Relaxed structures from a DFT study of one Ti atom on free-standing monolayer h-BN with a single B vacancy whose 3 rim atoms are replaced by O

They can include metastable forms and reference structures, such as a clean host or a free molecule. Learned potentials proposed many of the starting structures, and made any amorphous part.

A slab (B35N33O3Ti, net moment 2 μB), relaxed in r2SCAN+rVV10:
72
Lattice="14.9964 0 0 -7.4982 12.9873 0 0 0 14" pbc="T T F"
O -0.001 1.53 6.032
N 2.472 1.41 6.284
N 4.991 1.435 6.308
N 7.497 1.438 6.31
N 10.003 1.435 6.306
N 12.522 1.41 6.281
B 3.73 2.146 6.308
B 11.264 2.146 6.306
B -1.223 2.165 6.308
B 1.22 2.165 6.31
B 6.244 2.159 6.321
B 8.75 2.159 6.32
N 3.742 3.593 6.341
N 6.246 3.602 6.343
N 8.748 3.602 6.343
N 11.252 3.593 6.339
N -0.001 10.094 6.345
B -1.248 10.816 6.338
B 1.245 10.816 6.337
N -3.738 12.253 6.337
N -1.248 12.259 6.311
N 1.245 12.259 6.31
N 3.735 12.253 6.335
B -2.492 12.982 6.312
B -0.001 12.983 6.308
B 2.489 12.982 6.311
N -1.249 3.608 6.36
N 1.247 3.608 6.361
B -0.001 4.329 6.368
B 2.495 4.322 6.371
B 4.993 4.319 6.36
B 7.497 4.324 6.362
B 10.001 4.319 6.358
B 12.498 4.322 6.37
N -2.502 5.766 6.388
N -0.001 5.77 6.383
N 2.499 5.766 6.389
N 4.999 5.767 6.389
N 7.497 5.77 6.396
N 9.995 5.767 6.388
B -1.251 6.487 6.388
B 1.249 6.487 6.388
B 3.748 6.485 6.394
B 6.249 6.492 6.409
B 8.745 6.493 6.409
B 11.246 6.485 6.394
N -3.751 7.931 6.397
N -1.251 7.93 6.381
N 1.248 7.93 6.381
N 3.749 7.931 6.397
N 6.252 7.945 6.437
N 8.742 7.944 6.437
B -2.499 8.649 6.382
B 2.496 8.649 6.382
B -0.001 8.65 6.371
B 4.996 8.65 6.418
B 9.998 8.65 6.418
N -4.995 10.096 6.416
N -2.497 10.092 6.362
N 2.494 10.092 6.361
N 4.992 10.096 6.416
B -3.738 10.812 6.376
B 3.736 10.812 6.375
B -4.979 12.962 6.38
B 4.977 12.962 6.379
B 7.497 8.679 6.464
N 7.497 10.147 6.508
B -6.222 10.831 6.49
B 6.219 10.831 6.489
O -6.159 12.223 6.537
O 6.157 12.223 6.536
Ti -0.002 0.432 7.968

A slab (B35N33O3Ti), relaxed in r2SCAN+rVV10:
72
Lattice="14.9964 0 0 -7.4982 12.9873 0 0 0 14" pbc="T T F"
O 6.172 12.214 6.032
N 10.012 1.436 6.337
N 12.537 1.427 6.281
B 11.27 2.149 6.306
N -1.246 3.615 6.334
N 8.752 3.6 6.341
N 11.257 3.597 6.305
B -2.501 4.33 6.309
B 10.003 4.32 6.319
N -2.496 5.769 6.308
N 7.501 5.767 6.344
N 10.001 5.765 6.309
B -1.247 6.49 6.335
B 8.75 6.49 6.32
B 11.25 6.486 6.306
N -3.743 7.928 6.308
N -1.244 7.931 6.341
N 6.257 7.94 6.345
N 8.751 7.938 6.308
B -4.991 8.644 6.31
B -2.493 8.649 6.334
B 7.504 8.674 6.31
N -4.982 10.087 6.334
N 7.512 10.131 6.285
B 6.233 10.839 6.316
B 5.01 12.953 6.305
N 4.988 1.434 6.434
N 7.5 1.438 6.385
B -1.24 2.186 6.378
B 6.247 2.157 6.406
B 8.757 2.157 6.356
N 1.25 3.605 6.413
N 3.743 3.59 6.436
N 6.249 3.599 6.395
B 0.002 4.335 6.373
B 2.504 4.325 6.416
B 4.999 4.319 6.409
B 7.501 4.323 6.361
N 0.005 5.771 6.359
N 2.504 5.765 6.396
N 5.003 5.764 6.39
B 1.256 6.49 6.381
B 3.755 6.489 6.395
B 6.254 6.493 6.361
N 1.254 7.931 6.38
N 3.754 7.93 6.391
B 0.006 8.653 6.368
B 2.504 8.652 6.389
B 5.003 8.655 6.375
N -2.491 10.093 6.358
N 0.004 10.095 6.378
N 2.5 10.093 6.383
N 4.997 10.094 6.365
B -6.217 10.808 6.379
B -3.735 10.808 6.372
B -1.242 10.817 6.378
B 1.254 10.817 6.385
B 3.748 10.813 6.369
N -3.743 12.254 6.412
N -1.246 12.26 6.393
N 1.253 12.261 6.385
N 3.748 12.255 6.357
B -2.493 12.98 6.414
B 0.006 12.982 6.39
B 2.506 12.98 6.367
N 2.458 1.411 6.506
O -0.01 1.534 6.537
B 3.73 2.145 6.462
B 1.227 2.175 6.487
O -6.167 12.199 6.535
B -4.993 12.95 6.486
Ti 7.124 12.763 7.968

A slab (B35N33O3Ti, net moment 2 μB), relaxed in r2SCAN+rVV10:
72
Lattice="14.9964 0 0 -7.4982 12.9873 0 0 0 14" pbc="T T F"
B 5.002 0.001 6.144
B 7.497 0.002 6.146
B 9.992 0.001 6.142
N 2.463 1.423 6.131
N 4.988 1.442 6.144
N 7.497 1.444 6.147
N 10.006 1.442 6.143
N 12.53 1.423 6.129
O -0.001 1.534 6.131
B -1.233 2.183 6.147
B 1.23 2.183 6.149
B 3.729 2.154 6.141
B 6.243 2.164 6.148
B 8.751 2.164 6.148
B 11.265 2.154 6.14
N -1.251 3.616 6.136
N 1.248 3.616 6.137
N 3.741 3.6 6.144
N 6.246 3.607 6.149
N 8.748 3.607 6.149
N 11.252 3.6 6.143
B -0.001 4.339 6.141
B 2.501 4.333 6.143
B 4.995 4.326 6.148
B 9.999 4.326 6.149
B 12.493 4.333 6.143
N -2.502 5.773 6.144
N -0.001 5.777 6.142
N 2.499 5.773 6.143
N 4.998 5.772 6.147
N 7.497 5.774 6.149
N 9.995 5.772 6.148
B -1.252 6.495 6.145
B 1.25 6.495 6.145
B 3.749 6.493 6.146
B 6.249 6.498 6.149
B 8.745 6.498 6.149
B 11.245 6.493 6.147
N -3.75 7.935 6.144
N -1.251 7.937 6.144
N 1.248 7.937 6.144
N 3.748 7.935 6.143
N 6.251 7.946 6.144
N 8.743 7.946 6.145
B -2.5 8.656 6.145
B -0.001 8.658 6.145
B 2.497 8.656 6.144
B 4.996 8.654 6.143
B 7.497 8.68 6.143
B 9.998 8.654 6.145
N -4.993 10.097 6.139
N -2.497 10.099 6.142
N -0.001 10.101 6.144
N 2.494 10.099 6.141
N 4.99 10.097 6.137
N 7.497 10.141 6.134
B -3.742 10.818 6.143
B -1.249 10.823 6.145
B 1.246 10.823 6.144
B 3.739 10.818 6.14
O -6.171 12.22 6.136
O 6.169 12.221 6.136
N -3.743 12.261 6.138
N -1.25 12.266 6.143
N 1.247 12.266 6.142
N 3.74 12.261 6.135
B 4.991 12.962 6.148
B 7.497 4.329 6.151
B -6.225 10.83 6.151
B 6.222 10.83 6.15
B -4.993 12.962 6.15
Ti -0.001 0.003 7.871

A slab (B35N33O3Ti), relaxed in r2SCAN+rVV10:
72
Lattice="14.9964 0 0 -7.4982 12.9873 0 0 0 14" pbc="T T F"
N 3.756 3.633 5.83
B 2.517 4.367 5.819
N 2.506 5.805 5.808
N 5.007 5.792 5.833
B 3.76 6.518 5.829
B 3.746 2.188 5.935
N 6.256 3.621 5.911
N 1.258 3.657 5.86
B 5.009 4.348 5.85
B 0.01 4.372 5.912
N 0.003 5.806 5.895
N 7.507 5.783 5.949
B 1.255 6.526 5.865
B 6.259 6.508 5.9
N 1.25 7.965 5.911
N 3.753 7.959 5.874
N 6.254 7.95 5.945
B 2.502 8.679 5.922
B 5.006 8.666 5.949
N 2.486 1.483 6.019
N 4.992 1.461 6.01
N 7.506 1.458 6.035
B 1.28 2.241 6.011
B 6.247 2.176 5.981
B 8.76 2.175 6.046
N -1.235 3.632 5.998
N 8.761 3.616 6.012
B 7.507 4.34 5.952
B 10.01 4.336 6.034
B -2.492 4.351 6.014
N -2.493 5.789 5.996
N 10.007 5.778 6.039
B -3.746 6.512 6.048
B -1.25 6.525 5.969
B 8.755 6.508 6.043
N -1.252 7.963 6.019
B -0.004 8.685 5.993
N -0.007 10.126 6.044
N 2.5 10.121 5.994
B 1.244 10.842 6.036
B 4.967 0.014 6.133
B 7.489 0.016 6.071
B 10.003 0.013 6.099
N 10.025 1.453 6.1
B -1.212 2.211 6.133
B 11.283 2.164 6.12
N 11.27 3.607 6.059
N -3.745 7.948 6.119
B -2.506 8.685 6.123
B 7.497 8.669 6.127
N 4.999 10.11 6.056
B -1.267 10.845 6.122
B 3.75 10.828 6.061
N -1.263 12.288 6.111
N 1.253 12.285 6.07
N 3.764 12.275 6.137
N 12.565 1.43 6.204
O 0.038 1.581 6.211
N 8.749 7.944 6.155
N -2.515 10.125 6.203
B -4.992 8.669 6.263
N 7.479 10.095 6.347
B 6.241 10.792 6.281
N -3.783 12.295 6.301
B 5.016 12.965 6.251
B 2.457 0.05 6.408
B -3.778 10.842 6.378
O 6.192 12.211 6.435
N -4.992 10.076 6.532
B 8.722 10.63 6.988
Ti -6.929 12.895 7.516
O -6.448 11.265 8.192
